Relaxed surfaces of Zr6Sb2N (C2/m)

Miller indices refer to the conventional cell with roughly a = 11.2 Å, b = 3.6 Å, c = 8.9 Å, beta = 90.9°. A slab's termination, or an adsorbate's site, needn't be the most stable one. Unless it was free, the lattice is the bulk crystal's, which may come from another functional.

A (310) slab (5 N, 10 Sb and 30 Zr atoms), relaxed in PBEsol:
45
Lattice="7.7226 0 0 -0.1047 8.9549 0 0 0 26.6719" pbc="T T F"
Sb 1.63 2.265 7.308
Zr 6.939 0.541 8.015
Zr 7.093 4.015 7.998
Zr 4.456 2.273 8.129
N 4.797 0.05 8.246
Sb 0.283 6.829 8.209
Zr 2.544 8.678 8.545
Zr 2.535 4.965 8.56
Zr 5.118 6.871 8.71
Sb 6.883 2.297 10.195
Zr 2.085 2.248 10.352
Zr 4.72 4.144 10.548
Zr 4.679 0.368 10.561
N 2.423 0.013 10.74
Zr 0.248 5.033 10.747
Zr 0.114 8.599 10.963
Zr 2.811 6.777 11.103
Sb 5.75 6.726 11.489
Sb 4.389 2.265 12.699
Zr 2.209 0.339 13.001
Zr 7.313 2.199 13.041
Zr 2.189 4.085 13.033
N 0 0 13.336
Zr 5.429 4.87 13.639
Zr 0.305 6.756 13.631
Zr 5.409 8.616 13.671
Sb 3.229 6.689 13.973
Sb 1.868 2.229 15.183
Zr 4.807 2.178 15.569
Zr 7.504 0.356 15.709
Zr 7.369 3.922 15.925
N 5.195 8.942 15.932
Zr 2.897 4.811 16.124
Zr 2.939 8.587 16.111
Zr 5.533 6.707 16.32
Sb 0.735 6.658 16.477
Zr 2.5 2.084 17.962
Zr 5.073 0.277 18.127
Zr 5.083 3.99 18.112
N 2.821 8.905 18.426
Sb 7.335 2.126 18.463
Zr 3.162 6.682 18.543
Zr 0.525 4.94 18.674
Zr 0.679 8.414 18.657
Sb 5.988 6.69 19.364

A (311) slab (5 N, 10 Sb and 30 Zr atoms), relaxed in PBEsol:
45
Lattice="7.7226 0 0 2.3707 9.3448 0 0 0 26.5971" pbc="T T F"
Zr 5.034 6.781 7.914
Sb 2.752 8.643 7.91
Sb 1.667 3.781 8.091
Zr 6.948 1.915 8.285
Zr 7.556 8.596 8.304
N 4.783 1.407 8.391
Zr 2.633 1.023 8.638
Zr 4.493 3.616 8.842
Zr 7.258 5.418 9.284
Zr 2.666 6.204 9.683
Zr 5.269 7.843 10.631
Zr 4.693 1.123 10.724
N 2.43 0.738 10.816
Sb 6.876 3.067 10.834
Zr 0.221 0.321 10.923
Sb 8.223 7.7 10.908
Zr 2.089 3.001 11.051
Zr 4.685 4.772 11.665
Zr 7.896 5.311 12.415
Zr 2.794 7.152 12.986
Zr 2.216 0.408 13.074
N 0 0 13.299
Sb 4.368 2.391 13.253
Sb 5.725 6.954 13.344
Zr 7.878 8.937 13.523
Zr 7.299 2.193 13.611
Zr 2.198 4.034 14.182
Zr 5.408 4.573 14.932
Zr 8.005 6.343 15.546
Sb 1.87 1.645 15.689
Zr 9.873 9.024 15.674
Sb 3.218 6.278 15.763
N 7.664 8.606 15.781
Zr 5.401 8.221 15.873
Zr 4.824 1.502 15.966
Zr 7.427 3.141 16.914
Zr 2.835 3.927 17.313
Zr 5.6 5.728 17.755
Zr 7.46 8.321 17.959
N 5.31 7.938 18.206
Zr 2.538 0.749 18.294
Zr 3.145 7.429 18.312
Sb 8.426 5.564 18.506
Sb 7.341 0.702 18.687
Zr 5.06 2.563 18.683

A (001) slab (2 N, 4 Sb and 12 Zr atoms), relaxed in PBEsol with the first 9 atoms held:
18
Lattice="3.57 0 0 -1.785 5.5644 0 0 0 31.0534" pbc="T T F"
Zr 1.785 5.02 11.936
Sb 0 2.676 11.968
Zr 1.785 1.402 13.824
Zr 0 4.017 14.599
Zr 0 0.399 16.486
Sb 1.785 2.743 16.454
Zr 0 4.018 18.371
N 1.785 5.419 18.688
Zr 1.785 1.256 19.006
Sb 1.785 2.873 7.354
Zr 0 0.599 7.734
Zr 0 4.12 9.339
N 1.785 5.537 9.775
Zr 1.785 1.41 10.069
Sb 0 2.536 20.898
Zr 1.785 4.886 20.924
Zr 1.785 1.328 22.788
Zr 0 3.883 23.435

A (11-2) slab (8 N, 16 Sb and 48 Zr atoms), relaxed in PBEsol:
72
Lattice="11.4534 0 0 2.3667 11.4453 0 0 0 25.8554" pbc="T T F"
Sb 9.771 2.998 7.805
Sb 11.026 8.472 7.855
N 0.228 0.03 8.122
Zr 7.349 1.611 8.52
Zr 8.584 7.182 8.739
Zr 0.897 1.786 8.887
Sb 6.417 9.216 8.931
Zr 12.198 11.066 8.853
Zr 3.993 0.842 8.984
Sb 5.148 3.504 8.957
Zr 11.073 5.434 8.981
Zr 5.175 6.595 9.03
Zr 2.186 7.511 8.955
Zr 3.783 10.284 9.253
Zr 9.046 10.309 9.346
Zr 2.576 4.637 9.357
Zr 7.799 4.571 9.402
N 2.173 0.634 10.325
N 3.377 6.38 10.414
Zr 9.365 2.346 10.723
Zr 10.559 8.1 10.798
Sb 11.904 3.629 11.096
Sb 13.114 9.375 11.058
Zr 6.068 1.518 11.348
Zr 7.213 7.233 11.415
Zr 3.078 2.417 11.46
Zr 4.241 8.126 11.547
Zr 4.755 5.264 11.748
Zr 5.937 10.999 11.722
Zr 0.445 0.521 11.842
Zr 1.588 6.286 11.843
Zr 9.792 5.431 11.939
Zr 10.986 11.122 11.962
Sb 8.485 9.744 12.128
Sb 7.318 4.014 12.17
N 4.465 1.315 12.887
N 5.62 7.021 12.968
Sb 2.768 4.322 13.686
Sb 3.967 10.037 13.727
Zr 11.747 2.905 13.916
Zr 12.919 8.66 13.893
Zr 8.497 2.05 14.013
Zr 9.64 7.814 14.013
Zr 5.33 3.072 14.108
Zr 6.515 8.782 14.134
Zr 5.844 0.21 14.309
Zr 2.873 1.103 14.44
Zr 7.007 5.919 14.395
Zr 4.017 6.818 14.507
Sb 9.635 4.707 14.759
Sb 10.791 10.406 14.797
Zr 10.98 0.236 15.057
Zr 12.173 5.99 15.132
N 6.708 1.956 15.442
N 7.913 7.702 15.53
Zr 7.509 3.699 16.498
Zr 2.286 3.765 16.454
Zr 3.406 9.472 16.51
Zr 8.669 9.497 16.602
Zr 4.911 1.741 16.825
Zr 7.9 0.825 16.901
Zr 10.466 2.902 16.875
Sb 4.938 4.832 16.899
Zr 6.092 7.494 16.871
Sb 6.035 10.566 16.924
Zr 9.189 6.55 16.968
Zr 11.707 8.715 17.003
Zr 1.501 1.154 17.116
Zr 2.736 6.725 17.335
N 9.857 8.306 17.733
Sb 12.88 11.309 18.001
Sb 11.767 5.338 18.05

A (112) slab (8 N, 16 Sb and 48 Zr atoms), relaxed in PBEsol:
72
Lattice="11.4534 0 0 -2.0842 11.5001 0 0 0 25.8037" pbc="T T F"
N 11.339 0.296 8.002
Sb 7.455 3.001 7.975
Sb 6.446 8.757 7.981
Zr 9.985 1.737 8.463
Zr 8.939 7.444 8.545
Zr 1.681 0.834 8.727
Zr 3.904 7.518 8.803
Zr 4.895 1.755 8.85
Zr 3.374 4.533 8.949
Zr 6.429 5.643 9.042
Zr 2.318 10.293 9.005
Zr 0.795 6.562 9.058
Zr 5.367 11.376 9.068
Sb 0.643 3.55 9.174
Sb -0.323 9.228 9.206
Zr 8.435 10.487 9.381
Zr 9.392 4.775 9.538
N 9.228 0.729 10.216
N 8.151 6.485 10.293
Sb 5.323 3.711 10.909
Sb 4.273 9.441 10.926
Zr 7.882 2.412 11.006
Zr 6.815 8.15 11.009
Zr 2.726 2.523 11.309
Zr 11.012 1.578 11.435
Zr 9.989 7.294 11.439
Zr 1.665 8.321 11.413
Zr 0.045 11.048 11.549
Zr 1.021 5.213 11.602
Zr 5.288 0.558 11.695
Zr 4.2 6.331 11.652
Zr 7.296 5.523 12.1
Zr 6.291 11.27 12.075
Sb 8.911 9.932 12.186
Sb 9.914 4.181 12.271
N 7.029 1.412 12.906
N 5.934 7.157 12.897
Sb 3.049 4.388 13.533
Sb 1.968 10.137 13.618
Zr 5.666 3.046 13.704
Zr 4.588 8.799 13.729
Zr 7.675 8.011 14.109
Zr 8.763 2.238 14.152
Zr 0.489 3.356 14.201
Zr -0.62 9.022 14.254
Zr 11.297 0.249 14.39
Zr 2.973 1.275 14.365
Zr 1.951 6.992 14.369
Zr 10.236 6.047 14.495
Zr 6.147 0.42 14.794
Zr 5.081 6.158 14.798
Sb 7.64 4.859 14.895
Sb 6.606 10.628 14.878
N 4.812 2.085 15.511
N 3.735 7.841 15.588
Zr 3.571 3.795 16.266
Zr 2.444 9.583 16.423
Sb 0.867 5.019 16.63
Sb -0.252 10.841 16.597
Zr 0.715 2.007 16.746
Zr 5.511 8.693 16.736
Zr 6.533 2.927 16.762
Zr 8.56 9.776 16.798
Zr 9.589 4.037 16.855
Zr 9.059 1.051 17.001
Zr 8.068 6.814 16.954
Zr -0.172 7.736 17.077
Zr 4.024 1.126 17.259
Zr 2.978 6.832 17.34
Sb 5.508 5.568 17.829
N 1.624 8.274 17.801
Sb 4.433 11.313 17.822

A (20-1) slab (3 N, 6 Sb and 18 Zr atoms), relaxed in PBEsol:
27
Lattice="3.57 0 0 1.785 10.4664 0 0 0 27.7323" pbc="T T F"
Zr 3.57 5.993 7.646
Sb 1.785 0.462 7.817
Zr 1.785 8.622 8.104
Zr 1.785 3.417 8.277
N 3.57 7.629 9.112
Zr 3.57 1.388 9.964
Zr 1.785 6.613 10.144
Sb 3.57 4.326 10.291
Zr 3.57 9.26 10.662
Zr 1.785 3.08 12.254
Sb 1.785 8.034 12.714
Zr 3.57 0.501 12.941
Zr 3.57 5.72 12.858
N 1.785 4.704 13.866
Zr 3.57 8.907 14.791
Zr 3.57 3.688 14.874
Sb 1.785 1.375 15.018
Zr 1.785 6.329 15.479
Zr 3.57 0.149 17.07
Sb 3.57 5.083 17.442
Zr 1.785 2.796 17.588
Zr 3.57 8.02 17.769
N 3.57 1.78 18.62
Zr 1.785 5.992 19.456
Zr 1.785 0.786 19.628
Sb 1.785 8.946 19.915
Zr 3.57 3.416 20.086

A (113) slab (5 N, 10 Sb and 30 Zr atoms), relaxed in PBEsol:
45
Lattice="5.8437 0 0 -2.7108 13.6047 0 0 0 25.3271" pbc="T T F"
Sb -0.213 8.404 7.641
Zr 2.663 9.055 7.731
Zr 3.735 6.073 7.781
Sb 4.455 1.746 8.003
Zr 2.377 12.432 8.302
Zr -0.732 11.201 8.389
N 2.096 5.079 8.518
Zr 1.596 0.994 8.925
Zr 0.296 3.976 8.865
Zr 1.599 6.838 9.721
Zr 3.017 3.674 9.896
Zr -1.712 8.781 10.289
Zr 1.27 10.05 10.28
N 1.083 2.571 10.421
Sb -1.102 5.972 10.432
Sb 0.545 12.826 10.452
Zr 5.044 1.41 10.985
Zr -2.212 12.063 11.117
Zr 0.559 4.135 12.012
Zr 1.858 1.19 12.083
Zr 0.165 7.377 12.641
Sb -0.49 10.178 12.605
N 0 0 12.664
Sb 3.622 3.427 12.722
Zr 2.968 6.227 12.686
Zr 1.275 12.415 13.245
Zr 2.574 9.47 13.315
Zr 5.345 1.541 14.21
Zr -1.911 12.195 14.342
Sb 2.588 0.778 14.875
Sb 4.235 7.633 14.895
N 2.05 11.034 14.906
Zr 1.863 3.554 15.047
Zr 4.845 4.824 15.038
Zr 0.116 9.931 15.432
Zr 1.534 6.766 15.606
Zr 1.537 12.611 16.402
Zr 2.836 9.628 16.462
N 1.037 8.526 16.81
Zr 3.865 2.404 16.938
Zr 0.756 1.172 17.025
Sb -1.322 11.858 17.324
Zr -0.602 7.532 17.546
Zr 0.469 4.549 17.596
Sb 3.346 5.2 17.687

A (313) slab (6 N, 12 Sb and 36 Zr atoms), relaxed in PBEsol:
54
Lattice="7.7226 0 0 -0.4009 11.8868 0 0 0 27.0169" pbc="T T F"
Sb 3.093 2.985 7.563
Zr 0.18 3.219 7.853
Zr 2.813 0.132 8.404
N 7.358 5.059 8.727
Zr 5.193 4.545 8.793
Zr 1.833 5.468 8.783
Sb 4.194 7.194 9.192
Zr 4.519 10.101 9.3
Zr 5.293 1.502 9.468
Sb 0.497 1.116 9.675
Zr 7.028 6.877 9.945
Zr -0.179 10.176 10.154
Zr 2.628 2.933 10.578
N 4.897 3.386 10.647
Zr 7.18 3.789 10.726
Zr 2.103 8.396 10.888
Zr 2.478 11.696 11.363
Sb 1.592 5.605 11.574
Sb 5.405 11.483 11.645
Zr 4.516 5.367 11.701
Zr 5.108 8.64 11.864
N 2.458 1.715 12.529
Zr 4.694 2.183 12.517
Zr 0.225 1.273 12.595
Zr 7.106 6.69 13.088
Zr 0.006 9.963 13.273
Sb 2.94 9.693 13.449
Sb 6.857 3.885 13.568
Zr 2.069 3.615 13.744
Zr 2.692 6.889 13.929
Zr 2.25 0.419 14.422
Zr 5.103 11.395 14.5
N -0.384 11.864 14.488
Zr 4.689 4.938 15.153
Zr 5.281 8.211 15.316
Sb 4.392 2.096 15.372
Sb 0.483 7.973 15.443
Zr 7.319 1.882 15.654
Zr -0.029 5.183 16.129
Zr 2.617 9.789 16.291
N 4.9 10.192 16.37
Zr 7.169 10.646 16.439
Zr 2.253 3.402 16.863
Zr 2.769 6.702 17.072
Sb 1.978 0.576 17.342
Zr 4.906 0.19 17.549
Zr 5.278 3.478 17.717
Sb 5.603 6.385 17.825
Zr 0.242 8.111 18.234
Zr 4.604 9.034 18.224
N 2.439 8.52 18.29
Zr 7.385 1.56 18.612
Zr 1.895 10.359 19.164
Sb 6.704 10.593 19.454

A (20-3) slab (4 N, 8 Sb and 24 Zr atoms), relaxed in PBEsol:
36
Lattice="3.57 0 0 1.785 18.8152 0 0 0 24.3275" pbc="T T F"
Sb 3.57 10.445 7.469
Zr 3.57 5.966 8.034
Zr 3.57 1.174 8.197
Zr 1.785 15.381 8.195
Zr 1.785 3.513 8.321
N 3.57 14.06 8.357
Zr 1.785 12.541 8.586
Sb 3.57 17.662 8.612
Zr 1.785 8.516 8.732
Sb 1.785 5.665 10.212
Zr 3.57 10.454 10.485
Zr 1.785 1.068 10.57
Zr 3.57 14.576 10.62
N 1.785 9.074 10.884
Zr 1.785 17.123 10.95
Zr 3.57 3.579 11.222
Zr 3.57 7.69 11.228
Sb 1.785 12.473 11.561
Sb 3.57 0.688 12.766
Zr 1.785 5.471 13.099
Zr 1.785 9.582 13.105
N 3.57 4.088 13.444
Zr 1.785 14.853 13.377
Zr 3.57 17.401 13.708
Zr 1.785 2.707 13.843
Zr 3.57 12.093 13.758
Sb 3.57 7.496 14.115
Zr 3.57 4.645 15.596
Zr 3.57 0.62 15.741
Sb 3.57 14.314 15.716
Zr 3.57 9.648 16.006
N 3.57 17.916 15.97
Zr 1.785 11.987 16.13
Zr 1.785 16.595 16.132
Zr 1.785 7.195 16.293
Sb 1.785 2.716 16.858

A (312) slab (5 N, 10 Sb and 30 Zr atoms), relaxed in PBEsol:
45
Lattice="7.7226 0 0 -2.8764 10.3776 0 0 0 25.4533" pbc="T T F"
Sb 3.119 1.675 7.567
Zr 0.227 1.829 7.824
Zr 4.327 8.982 8.076
N -0.349 3.897 8.329
Zr 1.818 4.3 8.313
Sb 4.193 6.086 8.449
Zr 5.241 3.423 8.481
Zr -0.198 9.305 8.735
Zr -0.691 5.933 9.212
Zr 5.35 0.521 9.677
Zr 2.097 7.587 9.91
Sb 0.578 0.276 10.104
Zr 2.687 2.173 10.534
N 4.934 2.622 10.515
Zr -0.537 3.016 10.527
Zr 5.084 7.933 10.827
Sb 1.609 4.941 11.037
Zr 4.529 4.746 11.21
Zr 0.002 9.587 11.927
Sb 2.927 9.375 12.144
Zr -0.585 6.29 12.344
Zr 4.699 1.743 12.563
N 2.475 1.3 12.727
Zr 0.252 0.858 12.89
Zr 2.66 6.688 13.109
Sb -0.853 3.603 13.31
Zr 2.072 3.391 13.527
Zr 5.268 8.231 14.243
Sb 0.465 8.037 14.417
Zr 4.713 5.045 14.626
Zr 2.264 0.428 14.919
Zr 2.612 9.962 14.926
N -2.86 10.356 14.938
Sb 4.373 2.324 15.349
Zr -0.022 5.391 15.543
Zr -0.399 2.08 15.777
Zr 2.766 7.045 16.241
Zr 2.272 3.673 16.719
Sb 5.604 6.892 17.005
Zr 4.557 9.555 16.973
Zr 0.256 8.678 17.14
N 2.424 9.081 17.124
Zr 5.47 3.996 17.377
Zr 4.724 0.771 17.629
Sb 1.832 0.925 17.886

A (11-1) slab (4 N, 8 Sb and 24 Zr atoms), relaxed in PBEsol:
36
Lattice="5.8437 0 0 -1.2289 9.5622 0 0 0 27.1546" pbc="T T F"
Zr 0.441 1.015 7.796
Zr 4.315 3.266 8.171
Sb 1.451 3.559 8.437
Sb 1.027 8.368 8.368
Zr 2.913 6.168 8.66
N 4.664 1.237 9.026
Zr -0.189 5.821 9.384
Zr 4.105 8.777 9.834
Zr 2.806 1.259 10.11
Zr -0.266 2.259 10.804
Zr 3.13 4.254 11.03
Zr 1.622 7.39 11.175
N 3.671 2.292 12.028
Sb 0.427 4.769 11.971
Sb -0.102 9.497 12.09
Zr 4.385 6.886 12.405
Zr 4.147 0.301 12.965
Zr 1.79 2.499 13.305
Zr 4.445 3.465 13.85
Zr 2.088 5.662 14.189
Zr 0.622 8.64 14.75
N 2.564 3.671 15.126
Sb -0.735 6.028 15.065
Sb -0.035 1.194 15.184
Zr 3.384 8.136 15.979
Zr 3.105 1.709 16.124
Zr 0.658 3.705 16.351
Zr 3.429 4.705 17.045
Zr 0.902 6.748 17.321
Zr 0.58 0.142 17.771
N 1.571 4.726 18.129
Zr 2.093 9.358 18.495
Sb 4.784 2.405 18.718
Sb 3.979 7.157 18.786
Zr 1.92 2.698 18.984
Zr -0.05 4.949 19.359

A (100) slab (6 N, 12 Sb and 36 Zr atoms), relaxed in PBEsol with the first 26 atoms held:
54
Lattice="7.1399 0 0 0 8.9555 0 0 0 31.6911" pbc="T T F"
Zr 0 4.799 11.82
Zr 3.57 4.799 11.82
Zr 0 8.57 11.758
Zr 3.57 8.57 11.758
Sb 1.785 6.675 13.064
Sb 5.355 6.675 13.064
Sb 0 2.19 13.204
Sb 3.57 2.19 13.204
Zr 1.785 4.066 14.447
Zr 5.355 4.066 14.447
Zr 1.785 0.295 14.51
Zr 5.355 0.295 14.51
Zr 0 6.745 15.407
Zr 3.57 6.745 15.407
N 0 0 15.916
N 3.57 0 15.916
Zr 0 2.211 16.424
Zr 3.57 2.211 16.424
Zr 1.785 8.66 17.322
Zr 5.355 8.66 17.322
Zr 1.785 4.889 17.384
Zr 5.355 4.889 17.384
Sb 0 6.765 18.627
Sb 3.57 6.765 18.627
Sb 1.785 2.281 18.768
Sb 5.355 2.281 18.768
Sb 1.798 2.117 7.643
Sb 5.341 2.117 7.642
Sb 0 6.594 7.625
Zr 7.139 4.005 8.844
Zr 0 0.216 8.905
Zr 3.57 4.004 8.881
Zr 3.57 0.223 8.959
Zr 1.789 6.618 9.956
Zr 5.351 6.618 9.956
N 1.772 8.865 10.315
N 5.367 8.865 10.315
Zr 1.81 2.146 10.804
Zr 5.33 2.146 10.803
Zr 3.576 4.14 20.049
Zr 7.134 4.139 20.05
Zr 0.015 0.416 20.108
Zr 3.555 0.416 20.107
Zr 1.784 6.778 21.038
Zr 5.355 6.856 20.952
N 1.786 0.106 21.546
N 5.355 0.086 21.595
Zr 1.787 2.391 21.895
Zr 5.353 2.352 21.916
Zr 3.746 5.131 22.895
Zr 6.962 5.132 22.894
Zr 0.035 8.675 22.855
Zr 3.536 8.672 22.854
Sb 1.784 6.814 24.249

A (31-4) slab (7 N, 14 Sb and 42 Zr atoms), relaxed in PBEsol:
63
Lattice="7.7226 0 0 -2.284 13.5641 0 0 0 26.0952" pbc="T T F"
Sb -0.379 4.775 7.444
Zr 7.082 1.944 7.713
Zr 2.412 5.029 7.953
Zr 5.596 9.304 8.07
Zr 2.476 8.282 8.208
Sb 1.292 12.516 8.193
N 5.157 1.93 8.296
Zr -1.63 12.399 8.375
Zr 3.029 1.929 8.494
Sb 4.746 6.702 8.982
Zr 5.047 3.871 9.259
Zr 3.347 10.933 9.447
Zr -0.07 6.933 9.487
N 2.751 3.849 9.729
Zr 0.107 10.178 9.691
Zr 5.592 0.633 10.015
Sb 0.812 1.032 10.115
Zr 0.488 3.884 10.16
Zr 2.576 5.779 10.908
Sb 2.238 8.656 10.946
Zr 5.151 8.833 11.12
Zr 0.692 13 11.093
N 0.309 5.773 11.396
Zr 5.368 12.085 11.396
Zr 3.143 2.678 11.599
Zr 5.763 5.816 11.79
Sb 6.065 2.916 11.868
Zr 0.053 7.69 12.59
Sb -0.228 10.578 12.565
Zr 2.705 10.858 12.784
Zr 0.551 1.418 12.928
N 5.543 7.729 13.048
Zr 5.097 0.475 13.167
Zr 0.659 4.599 13.311
Sb 3.592 4.879 13.53
Zr 3.311 7.768 13.505
Sb 5.022 12.541 14.228
Zr 5.324 9.641 14.306
Zr 0.221 12.78 14.496
Zr 5.719 3.372 14.699
N 3.055 9.684 14.7
Zr 2.672 2.457 15.002
Zr 5.935 6.624 14.975
Sb 1.126 6.801 15.149
Zr 0.788 9.678 15.187
Zr 2.876 11.573 15.935
Sb 4.836 0.862 15.981
Zr 0.057 1.26 16.08
Zr 3.257 5.279 16.404
N 0.613 11.608 16.366
Zr 0.017 4.524 16.648
Zr 3.434 8.524 16.608
Zr -1.683 11.586 16.836
Sb -1.382 8.755 17.113
Zr 0.335 13.528 17.601
Zr 4.994 3.058 17.72
N -1.793 13.527 17.799
Sb 2.072 2.941 17.902
Zr 0.888 7.175 17.887
Zr 5.49 6.153 18.025
Zr 0.952 10.429 18.143
Zr 4.004 13.513 18.382
Sb 3.743 10.682 18.651

A (401) slab (4 N, 8 Sb and 24 Zr atoms), relaxed in PBEsol:
36
Lattice="3.57 0 0 -1.785 18.8415 0 0 0 25.7942" pbc="T T F"
Zr 1.785 16.866 7.78
Sb 0 10.027 8.125
Zr 1.785 12.188 8.827
N 0 17.101 9.047
Zr 1.785 0.489 9.104
Zr 0 3.258 9.115
Sb 1.785 5.551 9.328
Zr 0 14.858 9.327
Zr 1.785 8.487 9.844
Zr 1.785 17.232 10.528
Zr 0 10.879 11.108
Sb 0 1.282 11.246
N 0 8.563 11.274
Zr 0 6.306 11.547
Zr 1.785 13.743 11.52
Zr 1.785 3.505 11.655
Sb 0 15.861 12.377
Zr 1.785 8.691 12.728
Zr 0 18.706 13.066
Sb 1.785 11.537 13.417
Zr 1.785 5.051 14.14
Zr 0 2.25 14.247
Zr 0 13.654 14.274
Sb 0 7.275 14.549
N 1.785 18.835 14.521
Zr 1.785 16.519 14.686
Zr 0 10.166 15.266
Zr 1.785 0.069 15.95
Sb 1.785 3.005 16.467
Zr 1.785 12.54 16.467
Zr 0 5.298 16.679
Zr 1.785 8.067 16.69
N 1.785 10.297 16.748
Zr 0 15.21 16.967
Sb 1.785 17.371 17.669
Zr 0 10.532 18.014

A (513) slab (7 N, 14 Sb and 42 Zr atoms), relaxed in PBEsol:
63
Lattice="10.5175 0 0 -1.5062 10.663 0 0 0 26.1972" pbc="T T F"
Zr 1.7 2.176 7.823
Zr 6.889 0.026 7.889
Sb 4.563 1.757 7.907
Zr 9.738 3.987 8.103
Sb 9.239 6.9 8.148
N 1.366 4.182 8.399
Zr 3.572 4.322 8.799
Zr 2.642 9.665 9.085
Zr 9.344 0.982 9.263
Zr 6.941 8.411 9.277
Zr 1.234 6.166 9.375
Zr 6.759 2.816 9.514
Sb 6.094 5.64 9.598
Sb 1.642 0.264 9.929
N 8.983 3.103 9.951
Zr 0.738 3.178 10.433
Zr 3.977 7.371 10.64
Zr -0.744 8.312 10.671
Zr 8.789 5.207 10.771
Zr 4.929 10.61 10.793
Zr 3.798 1.902 11.004
N 6.023 2.064 11.46
Sb 2.981 4.746 11.493
Sb 7.659 10.001 11.622
Zr 8.306 2.219 11.911
Zr 6.805 7.31 12.157
Zr 1.855 9.584 12.226
Zr 5.756 4.179 12.265
Zr 0.799 6.391 12.417
Zr 0.823 0.869 12.732
N 3.029 1.026 13.099
Sb -0.052 3.772 13.106
Sb 4.605 8.942 13.091
Zr 5.236 1.182 13.465
Zr 3.754 6.323 13.78
Zr -1.203 8.536 13.932
Zr 2.698 3.13 13.972
Zr 8.265 5.404 14.04
Zr 6.764 10.495 14.287
Sb 7.411 2.713 14.575
Sb 1.571 7.968 14.704
N -1.47 10.65 14.737
Zr 2.261 0.149 15.193
Zr 10.141 2.104 15.405
Zr 6.282 7.507 15.426
Zr 5.296 4.402 15.527
Zr 0.576 5.343 15.557
Zr 3.815 9.536 15.764
N 6.087 9.611 16.246
Sb 4.416 1.787 16.268
Sb 8.976 7.074 16.599
Zr 8.311 9.898 16.683
Zr 3.319 6.548 16.822
Zr 7.232 1.069 16.934
Zr 8.129 4.303 16.92
Zr 1.91 3.049 17.112
Zr 0.981 8.392 17.398
N 3.187 8.532 17.798
Sb 5.831 5.814 18.05
Zr 5.332 8.727 18.094
Sb 1.496 0.295 18.29
Zr 9.687 2.025 18.309
Zr 2.852 10.538 18.374

A (31-1) slab (10 N, 20 Sb and 60 Zr atoms), relaxed in PBEsol:
90
Lattice="9.6408 0 0 4.1337 14.8818 0 0 0 27.3979" pbc="T T F"
N 9.462 0.618 7.923
Zr 10.052 2.505 8.096
Sb 8.845 5.11 8.248
Zr 12.053 9.798 8.157
Sb 10.956 12.445 8.26
Sb 3.979 4.814 8.513
Sb 6.101 12.203 8.466
Zr 7.586 0.351 8.579
Zr 6.361 6.534 8.657
Zr 9.681 7.864 8.73
Zr 8.474 13.929 8.65
Zr 6.617 3.319 9.044
Zr 8.706 10.705 9.02
Zr 5.484 9.474 9.229
Zr 3.468 2.033 9.251
Zr 5.158 14.858 9.533
Zr 3.068 7.441 9.702
N 1.306 2.268 9.999
N 3.389 9.697 10.05
Zr 1.644 4.495 10.337
Zr 3.736 11.902 10.291
Zr 8.885 2.359 11.012
Zr 10.973 9.757 10.99
Zr 5.764 1.182 11.081
Zr 7.803 8.596 11.085
Zr 9.914 12.763 11.144
Zr 7.839 5.303 11.156
Sb 12.33 14.385 11.248
Sb 7.488 14.499 11.22
Sb 5.425 7.038 11.26
Sb 10.216 6.934 11.353
Zr 6.725 11.679 11.419
Zr 4.641 4.249 11.461
Zr 2.242 2.22 12.061
Zr 4.32 9.646 12.082
N 2.606 4.421 12.445
N 4.693 11.858 12.407
Zr 3.008 6.635 12.885
Zr 5.084 14.071 12.856
Zr 10.18 4.597 13.402
Zr 12.264 12.042 13.351
Zr 7.063 3.429 13.534
Zr 9.141 10.862 13.457
Sb 4.678 1.834 13.637
Sb 6.75 9.263 13.634
Sb 9.506 1.735 13.761
Sb 11.567 9.187 13.764
Zr 7.121 0.14 13.864
Zr 9.176 7.589 13.941
Zr 6.054 6.408 14.047
Zr 8.137 13.854 13.996
Zr 3.592 4.379 14.542
Zr 5.668 11.816 14.513
N 3.983 6.593 14.991
N 6.071 14.03 14.953
Zr 2.301 1.349 15.337
Zr 4.357 8.805 15.316
Zr 4.036 14.202 15.937
Zr 1.952 6.772 15.979
Sb 8.102 11.517 16.044
Sb 5.987 4.066 16.15
Sb 3.252 11.413 16.138
Sb 1.189 3.951 16.178
Zr 10.479 13.148 16.242
Zr 8.42 2.387 16.317
Zr 8.404 5.688 16.254
Zr 10.514 9.855 16.313
Zr 5.299 1.21 16.386
Zr 7.344 8.694 16.408
Zr 4.94 6.549 17.107
Zr 7.033 13.956 17.061
N 5.287 8.754 17.348
N 3.237 1.301 17.398
Zr 5.609 11.01 17.696
Zr 3.519 3.593 17.865
Zr 1.075 1.536 18.147
Zr 3.193 8.977 18.169
Zr 7.567 0.25 18.354
Zr 9.612 7.746 18.377
Zr 9.844 4.522 18.748
Zr 8.636 10.587 18.668
Zr 11.956 11.917 18.741
Zr 6.597 3.219 18.818
Sb 2.576 6.248 18.932
Sb 4.697 13.637 18.885
Sb 7.361 6.006 19.138
Sb 9.473 13.341 19.15
Zr 6.265 8.653 19.241
Zr 4.132 1.064 19.302
N 4.722 2.952 19.475
